Relaxed structures: Fm-3m KCl(100) on Fm-3m CaTe(100)

1 cell of KCl(100) on 1 of CaTe(100), with [01-1] along [011]; the film is strained by +1.9% and +1.9% in the plane and −0.2% along its normal. The learned potential PET-MAD placed the film on the substrate, for up to three pairs of terminations. DFT then relaxed up to 6 Å on each side of the interface, with the rest of the substrate held and the rest of the film rigid, and the same atoms of each slab alone.

The interface (6 Ca, 6 Cl, 6 K and 6 Te atoms), relaxed in r2SCAN+rVV10:
24
Lattice="4.497 0 0 0 4.497 0 0 0 48" pbc="T T F"
Te 0.003 4.496 6.685
Ca 2.253 2.248 6.849
Ca 0.007 0.003 9.89
Te 2.251 2.25 9.942
Te 0 0 13.095
Ca 2.248 2.248 13.095
Ca 0 0 16.275
Te 2.248 2.248 16.275
Ca 2.258 2.239 19.436
Te 0.009 4.487 19.457
Te 2.266 2.23 22.584
Ca 0.018 4.478 22.648
Cl 0.024 4.47 25.662
K 2.273 2.221 25.864
Cl 2.29 2.202 28.916
K 0.041 4.451 28.86
K 2.294 2.192 31.994
Cl 0.045 4.44 31.994
Cl 2.294 2.192 35.106
K 0.045 4.44 35.106
K 2.305 2.2 38.223
Cl 0.039 4.439 38.221
Cl 2.293 2.189 41.331
K 0.046 4.44 41.312

The strained slab of Fm-3m KCl(100) alone (6 Cl and 6 K atoms), relaxed in r2SCAN+rVV10:
12
Lattice="4.497 0 0 0 4.497 0 0 0 28.8" pbc="T T F"
K 2.314 2.187 6.649
Cl 0.064 4.432 6.623
Cl 2.295 2.172 9.726
K 0.049 4.425 9.725
K 2.298 2.179 12.84
Cl 0.05 4.427 12.84
Cl 2.298 2.179 15.952
K 0.05 4.427 15.952
K 2.309 2.186 19.069
Cl 0.044 4.425 19.067
Cl 2.297 2.176 22.177
K 0.05 4.427 22.158
